Relaxed crystal structures

RuSbS (P21/c), relaxed in r2SCAN:
{"group": "P2_1/c", "cell": {"a": 6.22, "b": 6.159, "c": 6.232, "beta": 111.59}, "sites": [["Ru", "4e", 0.2959, 0.0124, 0.3026], ["Sb", "4e", 0.1495, 0.6288, 0.3709], ["S", "4e", 0.3529, 0.3678, 0.1797]]}

RuPS (P21/c), relaxed in r2SCAN:
{"group": "P2_1/c", "cell": {"a": 5.747, "b": 5.772, "c": 5.813, "beta": 110.71}, "sites": [["Ru", "4e", 0.274, -0.0023, 0.2926], ["P", "4e", 0.151, 0.6215, 0.3721], ["S", "4e", 0.3354, 0.379, 0.1909]]}

RuPSe (P21/c), relaxed in r2SCAN:
{"group": "P2_1/c", "cell": {"a": 5.995, "b": 5.943, "c": 6.005, "beta": 111.42}, "sites": [["Ru", "4e", 0.285, 0.0117, 0.2933], ["Se", "4e", 0.1593, 0.6169, 0.3589], ["P", "4e", 0.3498, 0.3649, 0.1745]]}

RuAsS (P21/c), relaxed in r2SCAN:
{"group": "P2_1/c", "cell": {"a": 5.933, "b": 5.942, "c": 6.037, "beta": 112.31}, "sites": [["Ru", "4e", 0.2662, -0.0024, 0.2871], ["S", "4e", 0.1575, 0.6182, 0.3672], ["As", "4e", 0.3384, 0.3676, 0.1787]]}

RuSiS (Pmn21), relaxed in r2SCAN:
{"group": "Pmn2_1", "cell": {"a": 2.923, "b": 5.205, "c": 5.973}, "sites": [["Ru", "2a", 0, 0.7377, 0.005], ["Si", "2a", 0, 0.9158, 0.3643], ["S", "2a", 0, 0.5812, 0.6177]]}

RuSiS (P21/c), relaxed in r2SCAN:
{"group": "P2_1/c", "cell": {"a": 5.959, "b": 6.006, "c": 5.922, "beta": 121.08}, "sites": [["Ru", "4e", 0.2431, -0.0044, 0.2384], ["S", "4e", 0.1637, 0.6096, 0.3212], ["Si", "4e", 0.3366, 0.3542, 0.1609]]}
